Relaxed structures from a DFT study of these cases:
- tricarbonyl(trimethylenemethane)ruthenium adsorbed on a full inhibitor layer of CF3COOH (bound by CF3COOH + NH2* → C2O2F3* + NH3; 3.4 per nm²) on amorphous Si3N4 with 4.3 NH2 and 4.3 NH per nm²
- the reaction [C2F3O2]* + Ru(tmm)(CO)3 → [C2F3O2]Ru(tmm)(CO)2* + CO (Ru(tmm)(CO)3 = tricarbonyl(trimethylenemethane)ruthenium) at a full inhibitor layer of CF3COOH (bound by CF3COOH + NH2* → C2O2F3* + NH3; 3.4 per nm²) on amorphous Si3N4 with 4.3 NH2 and 4.3 NH per nm²
- the reaction N-H* + Ru(tmm)(CO)3 → N-Ru(CO)3(tmm·H)* (Ru(tmm)(CO)3 = tricarbonyl(trimethylenemethane)ruthenium) at a full inhibitor layer of CF3COOH (bound by CF3COOH + NH2* → C2O2F3* + NH3; 3.4 per nm²) on amorphous Si3N4 with 4.3 NH2 and 4.3 NH per nm²
- the reaction Ru(tmm)(CO)3 → Ru(tmm)(CO)2* + CO (Ru(tmm)(CO)3 = tricarbonyl(trimethylenemethane)ruthenium) at a full inhibitor layer of CF3COOH (bound by CF3COOH + NH2* → C2O2F3* + NH3; 3.4 per nm²) on amorphous Si3N4 with 4.3 NH2 and 4.3 NH per nm²
- tricarbonyl(trimethylenemethane)ruthenium adsorbed on a full inhibitor layer of CF3COOH (bound by CF3COOH + NH2* → C2O2F3* + NH3; 3.4 per nm²), less one molecule per cell, on amorphous Si3N4 with 4.3 NH2 and 4.3 NH per nm²
- the reaction N-H* + Ru(tmm)(CO)3 → N-Ru(CO)3(tmm·H)* (Ru(tmm)(CO)3 = tricarbonyl(trimethylenemethane)ruthenium) at a full inhibitor layer of CF3COOH (bound by CF3COOH + NH2* → C2O2F3* + NH3; 3.4 per nm²), less one molecule per cell, on amorphous Si3N4 with 4.3 NH2 and 4.3 NH per nm²
- the reaction Ru(tmm)(CO)3 → Ru(tmm)(CO)2* + CO (Ru(tmm)(CO)3 = tricarbonyl(trimethylenemethane)ruthenium) at a full inhibitor layer of CF3COOH (bound by CF3COOH + NH2* → C2O2F3* + NH3; 3.4 per nm²), less one molecule per cell, on amorphous Si3N4 with 4.3 NH2 and 4.3 NH per nm²
- the reaction [C2F3O2]* + Ru(tmm)(CO)3 → [C2F3O2]Ru(tmm)(CO)2* + CO (Ru(tmm)(CO)3 = tricarbonyl(trimethylenemethane)ruthenium) at a full inhibitor layer of CF3COOH (bound by CF3COOH + NH2* → C2O2F3* + NH3; 3.4 per nm²), less one molecule per cell, on amorphous Si3N4 with 4.3 NH2 and 4.3 NH per nm²

They can include metastable forms and reference structures, such as a clean host or a free molecule. Learned potentials proposed many of the starting structures, and made any amorphous part.

A slab (C13F9H28N43O9RuSi31), relaxed in r2SCAN+rVV10 with the first 39 atoms held:
134
Lattice="10.7284 0 0 0.5929 10.8538 0 0 0 27.5" pbc="T T F"
H 2.188 4.547 6
H 5.754 2.33 6.18
H 10.494 4.261 6.169
H 3.997 7.335 6.398
H 6.981 8.052 6.417
H 3.483 2.948 6.589
H 6.258 10.457 6.727
H 5.228 4.859 6.786
Si 1.007 4.577 6.898
H 1.956 8.568 7.009
H 10.335 1.802 7.178
N 3.734 6.919 7.282
Si 5.192 1.868 7.478
N 3.711 2.662 7.536
N 8.811 6.255 7.483
H 2.967 10.382 7.474
N 5.474 0.144 7.553
H 8.732 0.884 7.605
H 11.187 8.916 7.608
N 0.959 6.191 7.706
Si 7.428 7.49 7.714
N 8.138 0.096 7.828
Si 4.791 5.75 7.882
Si 2.231 7.385 7.867
N 10.335 8.554 8.019
N 1.193 3.546 8.275
Si 10.277 6.88 8.401
N 3.258 10.443 8.433
Si 10.619 2.415 8.501
N 6.178 6.616 8.522
Si 6.697 0.455 8.707
N 6.376 2.136 8.839
Si 2.889 3.427 8.774
Si 9.291 9.658 8.783
Si 8.696 4.95 8.914
N 7.897 8.588 8.904
N 9.094 3.269 8.985
N 3.942 4.813 9.137
N 2.371 7.853 9.543
Si 2.26 0.795 9.613
N 0.538 1.136 9.559
Si 3.482 9.264 9.636
Si 7.499 3.026 9.848
N 9.803 5.956 9.791
N 7.274 4.739 9.893
N 3.081 2.258 9.988
N 4.977 8.641 10.033
Si 6.638 8.916 10.036
Si 6.418 6.194 10.211
N 7.099 10.528 10.343
N 9.64 10.518 10.317
Si 3.931 5.098 10.826
N 3.417 10.564 10.809
Si 10.525 0.255 10.892
Si 1.951 7.082 11.106
N 7.056 7.577 11.07
N 5.01 6.295 11.244
N 2.298 5.351 11.274
N 7.801 2.458 11.466
Si 10.029 5.754 11.459
Si 8.415 10.345 11.513
Si 3.686 2.444 11.599
N 4.656 3.791 11.581
Si 4.679 7.944 11.639
N 0.957 9.67 11.607
N 10.521 4.121 11.848
N 11.097 7.061 11.755
N 4.749 1.258 12.218
N 3.019 7.993 12.154
N 10.502 1.353 12.264
Si 9.428 2.756 12.305
Si 1.453 4.226 12.295
Si 4.38 10.706 12.26
Si 10.626 8.578 12.442
N 8.941 8.86 12.376
N 2.225 2.701 12.539
H 5.05 4.029 12.49
N 8.731 6.027 12.539
Si 7.934 7.498 12.489
Si 6.455 1.777 12.574
N 5.268 9.269 12.615
N 7.396 0.39 12.898
Si 2.123 9.364 12.855
Si 1.296 1.384 13.166
H 8.503 5.322 13.235
N 2.93 10.835 13.307
H 5.444 9.139 13.603
H 7.93 10.705 13.75
N 6.173 2.844 13.851
N 9.043 3.174 13.925
O 1.417 4.881 13.893
O 7.006 7.593 13.918
N 0.842 8.821 13.877
H 6.859 3.48 14.226
O 3.644 5.18 14.187
H 5.325 2.783 14.394
H 9.783 3.657 14.418
H 8.693 2.435 14.522
C 2.508 5.163 14.578
H 0.918 8.201 14.668
O 0.804 1.736 14.751
O 7.15 5.561 14.918
C 6.788 6.702 14.87
O 4.67 0.032 15.381
F 4.812 7.832 15.554
C 1.607 2.077 15.74
O 2.755 2.428 15.673
O 8.836 0.281 15.963
C 2.168 5.551 16.037
C 5.982 7.353 16.015
F 1.953 6.883 16.104
C 5.28 0.45 16.259
F 1.058 4.943 16.478
F 6.678 8.387 16.52
C 7.962 0.587 16.64
H 5.526 3.598 16.596
H 7.343 3.68 16.852
F 3.169 5.256 16.854
F 10.39 2.557 17.042
F 5.739 6.492 16.986
C 0.865 1.963 17.093
C 6.388 3.281 17.171
F 0.681 0.673 17.399
Ru 6.419 1.083 17.645
F 1.568 2.53 18.07
H 4.081 2.582 18.267
C 6.198 2.951 18.548
C 6.924 10.374 18.747
C 4.958 2.303 18.838
H 8.326 2.776 18.933
C 7.345 2.407 19.205
O 6.866 9.466 19.44
H 4.785 1.923 19.837
H 7.238 2.028 20.214

A slab (C6F9H22N43O6Si31), relaxed in r2SCAN+rVV10 with the first 39 atoms held:
117
Lattice="10.7284 0 0 0.5929 10.8538 0 0 0 25" pbc="T T F"
H 2.188 4.547 6
H 5.754 2.33 6.18
H 10.494 4.261 6.169
H 3.997 7.335 6.398
H 6.981 8.052 6.418
H 3.483 2.948 6.589
H 6.258 10.457 6.727
H 5.228 4.859 6.786
Si 1.007 4.577 6.898
H 1.956 8.568 7.009
H 10.335 1.802 7.179
N 3.734 6.919 7.282
Si 5.192 1.868 7.478
N 3.711 2.662 7.536
N 8.811 6.255 7.483
H 2.967 10.382 7.474
N 5.474 0.144 7.553
H 8.732 0.884 7.606
H 11.187 8.916 7.608
N 0.959 6.191 7.706
Si 7.428 7.49 7.714
N 8.138 0.096 7.828
Si 4.791 5.75 7.882
Si 2.231 7.385 7.867
N 10.335 8.554 8.019
N 1.193 3.546 8.275
Si 10.277 6.88 8.401
N 3.258 10.443 8.433
Si 10.619 2.415 8.501
N 6.178 6.616 8.522
Si 6.697 0.455 8.707
N 6.376 2.136 8.839
Si 2.889 3.427 8.774
Si 9.291 9.658 8.783
Si 8.696 4.95 8.914
N 7.897 8.588 8.904
N 9.094 3.269 8.985
N 3.942 4.813 9.137
N 2.371 7.853 9.543
Si 2.261 0.796 9.612
N 0.54 1.138 9.561
Si 3.481 9.264 9.637
Si 7.497 3.028 9.848
N 9.804 5.957 9.789
N 7.271 4.739 9.886
N 3.085 2.258 9.988
N 4.977 8.642 10.038
Si 6.637 8.917 10.035
Si 6.417 6.193 10.212
N 7.098 10.529 10.343
N 9.64 10.525 10.314
Si 3.93 5.095 10.826
N 3.418 10.566 10.81
Si 10.525 0.258 10.893
Si 1.951 7.081 11.108
N 7.05 7.579 11.071
N 5.007 6.293 11.24
N 2.297 5.349 11.274
N 7.797 2.467 11.471
Si 10.031 5.753 11.453
Si 8.417 10.348 11.511
Si 3.685 2.444 11.601
N 4.66 3.789 11.583
Si 4.68 7.94 11.642
N 0.962 9.674 11.606
N 10.523 4.122 11.846
N 11.097 7.061 11.759
N 4.749 1.259 12.229
N 3.019 7.993 12.155
N 10.496 1.357 12.265
Si 9.426 2.764 12.305
Si 1.453 4.225 12.298
Si 4.38 10.704 12.258
Si 10.628 8.581 12.445
N 8.947 8.865 12.363
N 2.223 2.697 12.535
H 5.031 4.042 12.496
N 8.699 6.003 12.498
Si 7.943 7.499 12.478
Si 6.453 1.783 12.578
N 5.267 9.266 12.624
N 7.397 0.395 12.899
Si 2.123 9.363 12.86
Si 1.295 1.382 13.165
H 8.62 5.364 13.282
N 2.938 10.833 13.314
H 5.429 9.116 13.612
H 7.916 10.707 13.747
N 6.184 2.841 13.872
N 9.044 3.205 13.931
O 1.409 4.871 13.894
O 7.009 7.552 13.903
N 0.84 8.83 13.879
O 3.643 5.13 14.148
H 6.889 3.469 14.225
H 5.338 2.807 14.42
H 9.823 3.633 14.417
H 8.684 2.467 14.525
C 2.516 5.138 14.565
O 0.786 1.726 14.74
H 0.883 8.224 14.683
C 7.588 7.591 15.097
O 8.746 7.413 15.345
C 1.603 2.035 15.737
O 2.757 2.353 15.664
F 6.088 9.22 15.883
C 2.211 5.543 16.025
F 1.995 6.875 16.073
F 5.493 7.146 16.139
C 6.54 7.973 16.165
F 1.115 4.936 16.497
F 3.231 5.262 16.819
F 10.386 2.53 17.02
C 0.85 1.916 17.082
F 0.634 0.621 17.354
F 7.061 7.982 17.378
F 1.553 2.447 18.071

A slab (C13F9H28N43O9RuSi31), relaxed in r2SCAN+rVV10 with the first 39 atoms held:
134
Lattice="10.7284 0 0 0.5929 10.8538 0 0 0 27.5" pbc="T T F"
H 2.188 4.547 6
H 5.754 2.33 6.18
H 10.494 4.261 6.169
H 3.997 7.335 6.398
H 6.981 8.052 6.417
H 3.483 2.948 6.589
H 6.258 10.457 6.727
H 5.228 4.859 6.786
Si 1.007 4.577 6.898
H 1.956 8.568 7.009
H 10.335 1.802 7.178
N 3.734 6.919 7.282
Si 5.192 1.868 7.478
N 3.711 2.662 7.536
N 8.811 6.255 7.483
H 2.967 10.382 7.474
N 5.474 0.144 7.553
H 8.732 0.884 7.605
H 11.187 8.916 7.608
N 0.959 6.191 7.706
Si 7.428 7.49 7.714
N 8.138 0.096 7.828
Si 4.791 5.75 7.882
Si 2.231 7.385 7.867
N 10.335 8.554 8.019
N 1.193 3.546 8.275
Si 10.277 6.88 8.401
N 3.258 10.443 8.433
Si 10.619 2.415 8.501
N 6.178 6.616 8.522
Si 6.697 0.455 8.707
N 6.376 2.136 8.839
Si 2.889 3.427 8.774
Si 9.291 9.658 8.783
Si 8.696 4.95 8.914
N 7.897 8.588 8.904
N 9.094 3.269 8.985
N 3.942 4.813 9.137
N 2.371 7.853 9.543
Si 2.269 0.801 9.613
N 0.548 1.145 9.565
Si 3.478 9.265 9.638
Si 7.493 3.026 9.85
N 9.796 5.965 9.787
N 7.273 4.739 9.895
N 3.1 2.265 9.992
N 4.976 8.645 10.034
Si 6.636 8.915 10.034
Si 6.416 6.195 10.213
N 7.098 10.528 10.336
N 9.644 10.533 10.308
Si 3.922 5.098 10.824
N 3.425 10.57 10.807
Si 10.531 0.257 10.894
Si 1.951 7.083 11.105
N 7.043 7.579 11.079
N 4.999 6.297 11.233
N 2.292 5.348 11.27
N 7.771 2.461 11.477
Si 10.028 5.758 11.452
Si 8.419 10.345 11.497
Si 3.675 2.449 11.617
N 4.644 3.81 11.647
Si 4.679 7.945 11.636
N 0.967 9.666 11.593
N 11.099 7.065 11.747
N 10.508 4.108 11.783
N 4.743 1.262 12.227
N 3.02 7.996 12.151
N 10.487 1.35 12.27
Si 9.422 2.766 12.297
Si 1.427 4.213 12.267
N 8.948 8.865 12.346
Si 4.374 10.704 12.262
Si 10.627 8.582 12.434
N 2.204 2.695 12.526
N 8.744 6.039 12.543
Si 7.942 7.509 12.492
Si 6.452 1.754 12.586
H 4.896 4.153 12.57
N 5.267 9.268 12.625
N 7.383 0.371 12.888
Si 2.121 9.363 12.86
Si 1.282 1.38 13.176
H 8.489 5.293 13.185
N 2.932 10.831 13.309
H 5.422 9.127 13.617
H 7.879 10.664 13.72
O 1.296 4.872 13.842
N 9.032 3.257 13.88
N 0.83 8.844 13.868
N 6.202 2.706 14.037
H 6.646 3.619 14.032
O 7.095 7.661 13.963
H 5.212 2.835 14.228
O 3.466 5.361 14.245
O 6.472 5.523 14.32
H 9.771 3.743 14.374
H 8.607 2.596 14.528
C 2.304 5.338 14.552
C 6.549 6.672 14.653
O 0.824 1.731 14.763
H 0.806 8.379 14.762
H 8.438 0.104 15.176
H 6.508 10.467 15.325
O 2.923 2.171 15.482
C 1.762 1.957 15.682
F 5.039 8.141 15.707
C 1.816 5.861 15.924
F 0.503 6.123 15.919
C 5.968 7.197 15.983
C 8.301 0.613 16.123
F 2.465 6.982 16.25
C 5.921 0.101 16.295
Ru 6.707 2.213 16.287
H 9.222 0.876 16.621
C 7.789 3.712 16.591
F 5.398 6.229 16.673
F 6.926 7.761 16.721
O 8.456 4.625 16.828
C 7.172 0.312 16.946
F 2.052 4.94 16.86
H 5.624 10.802 16.893
C 5.237 3.13 17.032
C 1.154 1.883 17.1
C 10.047 8.619 17.061
F 10.812 2.684 17.198
F 0.757 0.621 17.345
O 4.458 3.674 17.677
F 2.037 2.231 18.019
C 7.095 1.136 18.124
O 9.672 8.577 18.122
H 8.018 1.41 18.62
H 6.227 1.046 18.767

A slab (C12F9H28N43O8RuSi31), relaxed in r2SCAN+rVV10 with the first 39 atoms held:
132
Lattice="10.7284 0 0 0.5929 10.8538 0 0 0 27.5" pbc="T T F"
H 2.188 4.547 6
H 5.754 2.33 6.18
H 10.494 4.261 6.169
H 3.997 7.335 6.398
H 6.981 8.052 6.417
H 3.483 2.948 6.589
H 6.258 10.457 6.727
H 5.228 4.859 6.786
Si 1.007 4.577 6.898
H 1.956 8.568 7.009
H 10.335 1.802 7.178
N 3.734 6.919 7.282
Si 5.192 1.868 7.478
N 3.711 2.662 7.536
N 8.811 6.255 7.483
H 2.967 10.382 7.474
N 5.474 0.144 7.553
H 8.732 0.884 7.605
H 11.187 8.916 7.608
N 0.959 6.191 7.706
Si 7.428 7.49 7.714
N 8.138 0.096 7.828
Si 4.791 5.75 7.882
Si 2.231 7.385 7.867
N 10.335 8.554 8.019
N 1.193 3.546 8.275
Si 10.277 6.88 8.401
N 3.258 10.443 8.433
Si 10.619 2.415 8.501
N 6.178 6.616 8.522
Si 6.697 0.455 8.707
N 6.376 2.136 8.839
Si 2.889 3.427 8.774
Si 9.291 9.658 8.783
Si 8.696 4.95 8.914
N 7.897 8.588 8.904
N 9.094 3.269 8.985
N 3.942 4.813 9.137
N 2.371 7.853 9.543
Si 2.27 0.8 9.613
N 0.548 1.144 9.56
Si 3.48 9.265 9.637
Si 7.494 3.027 9.849
N 9.798 5.963 9.788
N 7.273 4.74 9.895
N 3.097 2.266 9.995
N 4.977 8.643 10.032
Si 6.636 8.916 10.034
Si 6.417 6.195 10.213
N 7.097 10.529 10.337
N 9.642 10.536 10.306
Si 3.924 5.096 10.825
N 3.427 10.568 10.806
Si 10.528 0.262 10.889
Si 1.954 7.08 11.105
N 7.041 7.581 11.079
N 5.002 6.294 11.235
N 2.295 5.347 11.278
N 7.773 2.463 11.476
Si 10.029 5.759 11.454
Si 8.419 10.348 11.498
Si 3.673 2.449 11.619
N 4.646 3.806 11.643
Si 4.683 7.944 11.635
N 0.965 9.674 11.59
N 11.101 7.064 11.745
N 10.511 4.114 11.803
N 3.022 7.995 12.15
N 4.743 1.262 12.228
N 10.487 1.355 12.262
Si 9.421 2.766 12.301
Si 1.43 4.22 12.287
N 8.952 8.866 12.34
Si 4.375 10.704 12.263
Si 10.631 8.583 12.427
N 2.206 2.698 12.537
N 8.743 6.041 12.542
Si 7.943 7.512 12.49
Si 6.452 1.756 12.584
H 4.9 4.148 12.566
N 5.267 9.268 12.625
Si 2.122 9.365 12.849
N 7.385 0.375 12.888
Si 1.278 1.379 13.175
H 8.49 5.299 13.189
N 2.931 10.831 13.303
H 5.433 9.126 13.615
H 7.891 10.676 13.728
N 9.026 3.239 13.89
O 1.316 4.874 13.869
N 0.837 8.836 13.865
N 6.203 2.715 14.026
H 6.668 3.617 14.036
O 7.098 7.668 13.959
H 5.214 2.863 14.206
O 3.511 5.245 14.271
H 9.766 3.711 14.396
O 6.55 5.525 14.4
H 8.592 2.573 14.527
C 2.354 5.247 14.596
C 6.62 6.682 14.702
H 0.879 8.245 14.68
O 0.797 1.7 14.76
H 6.304 10.525 15.321
H 8.844 10.807 15.306
O 2.895 2.074 15.506
C 1.736 1.844 15.695
F 5.081 8.071 15.808
F 0.816 6.512 15.91
C 1.883 5.691 16.002
C 6.111 7.228 16.052
C 8.112 0.492 16.236
C 5.697 0.163 16.29
Ru 6.622 2.207 16.297
C 7.8 3.629 16.631
F 1.5 4.621 16.708
F 2.842 6.327 16.651
F 7.071 7.91 16.675
H 4.767 0.079 16.839
H 9.029 0.696 16.771
F 5.688 6.254 16.833
C 5.154 3.212 16.916
O 8.522 4.491 16.895
C 6.926 0.289 17.005
C 1.146 1.62 17.104
F 0.831 0.319 17.235
F 10.761 2.338 17.289
O 4.327 3.805 17.451
F 2.025 1.938 18.04
C 6.845 1.14 18.163
H 7.758 1.362 18.703
H 5.941 1.12 18.761

A slab (C13F9H28N43O9RuSi31), relaxed in r2SCAN+rVV10 with the first 39 atoms held:
134
Lattice="10.7284 0 0 0.5929 10.8538 0 0 0 27.5" pbc="T T F"
H 2.188 4.547 6
H 5.754 2.33 6.18
H 10.494 4.261 6.169
H 3.997 7.335 6.398
H 6.981 8.052 6.417
H 3.483 2.948 6.589
H 6.258 10.457 6.727
H 5.228 4.859 6.786
Si 1.007 4.577 6.898
H 1.956 8.568 7.009
H 10.335 1.802 7.178
N 3.734 6.919 7.282
Si 5.192 1.868 7.478
N 3.711 2.662 7.536
N 8.811 6.255 7.483
H 2.967 10.382 7.474
N 5.474 0.144 7.553
H 8.732 0.884 7.605
H 11.187 8.916 7.608
N 0.959 6.191 7.706
Si 7.428 7.49 7.714
N 8.138 0.096 7.828
Si 4.791 5.75 7.882
Si 2.231 7.385 7.867
N 10.335 8.554 8.019
N 1.193 3.546 8.275
Si 10.277 6.88 8.401
N 3.258 10.443 8.433
Si 10.619 2.415 8.501
N 6.178 6.616 8.522
Si 6.697 0.455 8.707
N 6.376 2.136 8.839
Si 2.889 3.427 8.774
Si 9.291 9.658 8.783
Si 8.696 4.95 8.914
N 7.897 8.588 8.904
N 9.094 3.269 8.985
N 3.942 4.813 9.137
N 2.371 7.853 9.543
Si 2.27 0.8 9.617
N 0.55 1.154 9.575
Si 3.477 9.265 9.64
N 9.8 5.965 9.782
Si 7.487 3.023 9.869
N 7.27 4.738 9.889
N 3.101 2.264 9.992
N 4.974 8.645 10.038
Si 6.633 8.916 10.03
Si 6.417 6.192 10.215
N 7.097 10.526 10.331
N 9.646 10.552 10.3
Si 3.934 5.092 10.824
N 3.424 10.568 10.813
Si 10.523 0.281 10.904
Si 1.956 7.079 11.099
N 7.029 7.587 11.088
N 5.004 6.293 11.237
N 2.3 5.348 11.253
Si 10.033 5.752 11.439
N 7.766 2.466 11.507
Si 8.422 10.344 11.479
Si 3.7 2.444 11.607
N 4.674 3.798 11.622
Si 4.683 7.941 11.64
N 0.962 9.687 11.595
N 10.532 4.111 11.787
N 11.105 7.057 11.75
N 3.018 8.001 12.145
N 4.75 1.254 12.223
N 10.482 1.379 12.292
Si 9.397 2.796 12.31
Si 1.442 4.223 12.258
N 8.965 8.856 12.308
Si 4.378 10.706 12.269
Si 10.637 8.58 12.425
N 2.229 2.712 12.529
H 4.974 4.123 12.537
N 8.689 5.988 12.468
Si 7.967 7.497 12.468
N 5.258 9.259 12.645
Si 6.454 1.733 12.692
Si 2.122 9.374 12.849
N 7.396 0.332 12.889
Si 1.293 1.403 13.157
H 8.667 5.325 13.246
N 2.921 10.849 13.311
H 5.365 9.089 13.639
H 7.863 10.566 13.674
O 1.369 4.932 13.846
N 8.962 3.339 13.863
N 0.842 8.834 13.86
O 3.566 5.425 13.95
O 7.159 7.628 13.993
N 6.273 2.551 14.181
H 8.011 3.185 14.203
H 5.322 2.895 14.275
C 2.445 5.44 14.392
H 9.655 3.354 14.596
O 0.832 1.853 14.737
H 0.835 8.274 14.696
H 6.657 5.146 15.088
O 9.112 7.371 15.104
C 7.932 7.595 15.065
H 5.004 4.565 15.314
O 9.251 0.202 15.413
O 2.896 2.334 15.535
O 5.167 10.603 15.488
C 8.32 0.84 15.571
C 5.407 0.486 15.75
C 1.708 2.205 15.657
C 5.896 4.9 15.828
C 2.194 6.087 15.773
F 2.9 7.22 15.879
F 0.913 6.365 16.006
Ru 6.744 1.757 16.194
F 5.879 8.038 16.257
H 8.438 4.234 16.419
H 5.605 5.798 16.372
C 7.204 7.954 16.38
F 2.623 5.246 16.733
F 10.903 3.558 16.843
C 6.366 3.911 16.836
F 7.655 9.155 16.791
C 0.989 2.494 16.995
C 7.74 3.665 17.02
H 4.364 3.214 17.16
F 7.494 7.067 17.332
F 0.238 1.458 17.384
C 5.396 3.1 17.462
C 7.087 0.999 17.875
F 1.861 2.767 17.958
H 8.124 3.337 17.978
H 5.546 2.747 18.475
O 7.292 0.509 18.888

A slab (C13F9H28N43O9RuSi31), relaxed in r2SCAN+rVV10 with the first 39 atoms held:
134
Lattice="10.7284 0 0 0.5929 10.8538 0 0 0 27.5" pbc="T T F"
H 2.188 4.547 6
H 5.754 2.33 6.18
H 10.494 4.261 6.169
H 3.997 7.335 6.398
H 6.981 8.052 6.417
H 3.483 2.948 6.589
H 6.258 10.457 6.727
H 5.228 4.859 6.786
Si 1.007 4.577 6.898
H 1.956 8.568 7.009
H 10.335 1.802 7.178
N 3.734 6.919 7.282
Si 5.192 1.868 7.478
N 3.711 2.662 7.536
N 8.811 6.255 7.483
H 2.967 10.382 7.474
N 5.474 0.144 7.553
H 8.732 0.884 7.605
H 11.187 8.916 7.608
N 0.959 6.191 7.706
Si 7.428 7.49 7.714
N 8.138 0.096 7.828
Si 4.791 5.75 7.882
Si 2.231 7.385 7.867
N 10.335 8.554 8.019
N 1.193 3.546 8.275
Si 10.277 6.88 8.401
N 3.258 10.443 8.433
Si 10.619 2.415 8.501
N 6.178 6.616 8.522
Si 6.697 0.455 8.707
N 6.376 2.136 8.839
Si 2.889 3.427 8.774
Si 9.291 9.658 8.783
Si 8.696 4.95 8.914
N 7.897 8.588 8.904
N 9.094 3.269 8.985
N 3.942 4.813 9.137
N 2.371 7.853 9.543
Si 2.27 0.801 9.617
N 0.55 1.154 9.575
Si 3.477 9.265 9.64
N 9.8 5.965 9.782
Si 7.487 3.023 9.87
N 7.27 4.738 9.889
N 3.101 2.264 9.992
N 4.974 8.646 10.039
Si 6.633 8.916 10.03
Si 6.417 6.192 10.215
N 7.097 10.525 10.33
N 9.646 10.552 10.3
Si 3.934 5.092 10.824
N 3.424 10.568 10.813
Si 10.523 0.281 10.904
Si 1.956 7.08 11.099
N 7.03 7.586 11.087
N 5.004 6.294 11.237
N 2.299 5.348 11.253
Si 10.033 5.752 11.439
N 7.766 2.466 11.507
Si 8.421 10.344 11.478
Si 3.699 2.444 11.607
N 4.673 3.799 11.624
Si 4.682 7.942 11.64
N 0.962 9.687 11.596
N 11.105 7.057 11.75
N 10.532 4.111 11.786
N 3.017 8.001 12.144
N 4.75 1.254 12.223
N 10.482 1.379 12.292
Si 9.397 2.796 12.31
Si 1.442 4.223 12.258
N 8.964 8.856 12.309
Si 4.378 10.706 12.268
Si 10.636 8.58 12.425
N 2.229 2.712 12.528
H 4.973 4.124 12.538
N 8.69 5.988 12.469
Si 7.966 7.496 12.467
N 5.257 9.259 12.646
Si 6.453 1.733 12.694
Si 2.122 9.374 12.849
N 7.395 0.332 12.889
Si 1.293 1.403 13.157
H 8.666 5.323 13.245
N 2.921 10.849 13.311
H 5.36 9.087 13.64
H 7.86 10.564 13.673
O 1.367 4.93 13.846
N 8.962 3.339 13.863
N 0.842 8.834 13.86
O 3.561 5.439 13.953
O 7.154 7.623 13.99
N 6.273 2.549 14.183
H 8.011 3.185 14.204
H 5.323 2.895 14.277
C 2.44 5.445 14.393
H 9.655 3.355 14.597
O 0.832 1.853 14.738
H 0.834 8.276 14.697
H 6.603 5.142 15.098
O 9.106 7.379 15.107
C 7.924 7.593 15.065
H 4.962 4.534 15.345
O 9.252 0.2 15.408
O 2.894 2.341 15.536
O 5.162 10.595 15.497
C 8.32 0.836 15.566
C 1.708 2.205 15.658
C 5.405 0.477 15.755
C 5.856 4.882 15.847
C 2.182 6.086 15.776
F 2.883 7.221 15.89
F 0.899 6.359 16.004
Ru 6.743 1.749 16.194
F 5.862 8.018 16.246
H 8.415 4.24 16.408
H 5.558 5.775 16.397
C 7.187 7.938 16.377
F 2.607 5.242 16.735
C 6.35 3.897 16.847
F 7.631 9.137 16.802
F 10.891 3.541 16.851
C 0.987 2.484 16.997
C 7.729 3.663 17.015
H 4.358 3.181 17.191
F 7.473 7.044 17.324
F 0.247 1.439 17.384
C 5.395 3.074 17.481
C 7.102 0.99 17.871
F 1.858 2.762 17.961
H 8.126 3.338 17.969
H 5.56 2.718 18.49
O 7.313 0.5 18.882

A slab (C6F9H22N43O6Si31), relaxed in r2SCAN+rVV10 with the first 39 atoms held:
117
Lattice="10.7284 0 0 0.5929 10.8538 0 0 0 25" pbc="T T F"
H 2.188 4.547 6
H 5.754 2.33 6.18
H 10.494 4.261 6.169
H 3.997 7.335 6.398
H 6.981 8.052 6.418
H 3.483 2.948 6.589
H 6.258 10.457 6.727
H 5.228 4.859 6.786
Si 1.007 4.577 6.898
H 1.956 8.568 7.009
H 10.335 1.802 7.179
N 3.734 6.919 7.282
Si 5.192 1.868 7.478
N 3.711 2.662 7.536
N 8.811 6.255 7.483
H 2.967 10.382 7.474
N 5.474 0.144 7.553
H 8.732 0.884 7.606
H 11.187 8.916 7.608
N 0.959 6.191 7.706
Si 7.428 7.49 7.714
N 8.138 0.096 7.828
Si 4.791 5.75 7.882
Si 2.231 7.385 7.867
N 10.335 8.554 8.019
N 1.193 3.546 8.275
Si 10.277 6.88 8.401
N 3.258 10.443 8.433
Si 10.619 2.415 8.501
N 6.178 6.616 8.522
Si 6.697 0.455 8.707
N 6.376 2.136 8.839
Si 2.889 3.427 8.774
Si 9.291 9.658 8.783
Si 8.696 4.95 8.914
N 7.897 8.588 8.904
N 9.094 3.269 8.985
N 3.942 4.813 9.137
N 2.371 7.853 9.543
Si 2.26 0.797 9.611
N 0.539 1.137 9.557
Si 3.481 9.263 9.636
Si 7.497 3.026 9.85
N 9.801 5.958 9.791
N 7.274 4.74 9.893
N 3.083 2.259 9.989
N 4.978 8.641 10.032
Si 6.639 8.917 10.036
Si 6.418 6.195 10.212
N 7.098 10.53 10.342
N 9.64 10.521 10.315
Si 3.931 5.095 10.826
N 3.414 10.565 10.809
Si 10.524 0.259 10.891
Si 1.953 7.08 11.105
N 7.051 7.579 11.074
N 5.01 6.293 11.243
N 2.298 5.348 11.272
N 7.795 2.463 11.471
Si 10.03 5.756 11.459
Si 8.416 10.348 11.512
Si 3.685 2.444 11.603
N 4.658 3.791 11.588
Si 4.683 7.943 11.635
N 0.961 9.676 11.606
N 10.522 4.121 11.84
N 11.099 7.063 11.751
N 4.748 1.257 12.226
N 3.022 7.992 12.152
N 10.498 1.357 12.261
Si 9.426 2.762 12.306
Si 1.451 4.224 12.293
Si 4.379 10.706 12.254
Si 10.629 8.58 12.437
N 8.945 8.862 12.368
N 2.223 2.699 12.538
H 5.026 4.043 12.503
N 8.733 6.029 12.543
Si 7.937 7.501 12.492
Si 6.455 1.783 12.585
N 5.269 9.271 12.613
N 7.395 0.391 12.9
Si 2.126 9.362 12.854
Si 1.293 1.382 13.165
H 8.513 5.315 13.234
N 2.937 10.833 13.312
H 5.443 9.129 13.6
H 7.926 10.704 13.751
N 6.179 2.818 13.891
N 9.035 3.215 13.912
O 1.408 4.878 13.888
O 7.02 7.62 13.92
N 0.844 8.819 13.875
H 6.805 3.542 14.206
O 3.634 5.184 14.174
H 5.31 2.788 14.403
H 9.791 3.65 14.425
H 8.585 2.538 14.514
C 2.5 5.167 14.571
O 0.778 1.722 14.738
H 0.923 8.187 14.657
O 7.036 5.575 14.904
C 6.742 6.734 14.866
F 4.778 7.895 15.508
C 1.577 2.061 15.738
O 2.727 2.394 15.674
C 2.16 5.563 16.027
C 5.948 7.428 15.996
F 1.941 6.897 16.079
F 1.049 4.958 16.468
F 6.636 8.479 16.467
F 3.158 5.279 16.846
F 10.333 2.545 16.987
F 5.695 6.6 16.99
C 0.809 1.959 17.077
F 0.618 0.666 17.379
F 1.488 2.53 18.061
